Relaxed structures: In0.5625Al0.0625Ga0.375As/AlAs0.8125Sb0.1875 on InP(001)

Each layer is strained to the substrate's lattice, and an alloy is one quasirandom cell.

A superlattice of the two layers (Al26As44Ga7In15Sb4), relaxed in r2SCAN:
96
Lattice="8.3226 0 0 0 8.3226 0 0 0 34.6092" pbc="T T T"
In 8.298 0.028 0.733
Al 4.18 4.034 0.728
In 8.3 4.136 0.673
In 4.181 0.11 0.779
As 2.165 4.127 2.11
As 6.158 4.046 2.197
As 2.065 0.009 2.292
As 6.253 0.108 2.375
In 2.101 6.167 3.747
In 6.221 6.18 3.747
In 2.071 2.135 3.788
Ga 6.245 2.141 3.754
As 4.272 2.178 5.222
As 8.205 2.187 5.236
As 4.162 6.136 5.342
As 8.321 6.129 5.308
In 4.2 0.033 6.726
In 8.28 0.021 6.737
Ga 4.199 4.119 6.728
Ga 8.284 4.132 6.73
As 2.082 4.058 8.045
As 2.092 0.098 8.241
As 6.239 4.16 8.158
As 6.226 8.312 8.353
Ga 2.095 2.137 9.582
Ga 6.228 2.129 9.598
In 2.104 6.182 9.611
Ga 6.226 6.183 9.621
As 0.001 2.115 10.908
As 4.161 2.202 10.987
As 8.218 6.219 11.027
As 4.275 6.123 11.109
In 4.198 0.038 12.493
In 8.275 0.047 12.507
Al 4.2 4.124 12.538
In 8.282 4.124 12.565
As 2.189 4.162 13.939
As 2.08 8.316 14.003
As 6.23 0.112 14.134
As 6.132 4.044 14.073
In 2.111 2.095 15.533
In 2.101 6.221 15.549
Ga 6.208 2.094 15.578
In 6.221 6.225 15.55
As 8.237 2.098 16.986
As 4.244 2.081 17.074
As 0 6.229 17.115
As 4.161 6.242 17.157
Al 4.177 0.017 18.443
Al 8.305 0.044 18.375
Al 4.177 4.145 18.448
Al 8.305 4.12 18.404
As 2.058 0.044 19.75
As 6.264 0.026 19.786
As 2.064 4.12 19.762
As 6.259 4.138 19.799
Al 1.988 6.245 21.059
Al 6.337 6.246 21.098
Al 2.08 2.08 21.181
Al 6.244 2.08 21.191
As 0.003 2.082 22.533
As 0.011 6.245 22.523
As 4.159 2.081 22.577
Sb 4.152 6.246 22.561
Al 0.004 0.007 23.885
Al 0.004 4.158 23.884
Al 4.159 0.097 24.041
Al 4.159 4.069 24.039
As 2.022 0.019 25.323
As 6.303 0.017 25.318
As 2.021 4.148 25.323
As 6.304 4.149 25.319
Al 1.953 2.082 26.695
Al 6.371 2.082 26.695
Al 1.969 6.246 26.673
Al 6.355 6.246 26.673
Sb 4.161 2.085 28.143
Sb 4.162 6.245 28.136
As 0.003 2.079 28.176
As 0.002 6.25 28.164
Al 0.004 4.154 29.534
Al 0.004 0.014 29.558
Al 4.16 -0.001 29.72
Al 4.16 4.169 29.723
As 2.042 0.013 31.01
As 6.283 0.019 30.994
As 2.025 4.16 30.993
As 6.3 4.153 30.977
Al 1.98 6.242 32.349
Al 6.347 6.243 32.312
Al 2.068 2.093 32.384
Al 6.257 2.093 32.376
As 8.32 2.066 33.707
As 4.166 2.162 33.742
Sb 4.184 6.168 33.806
As 8.307 6.26 33.757
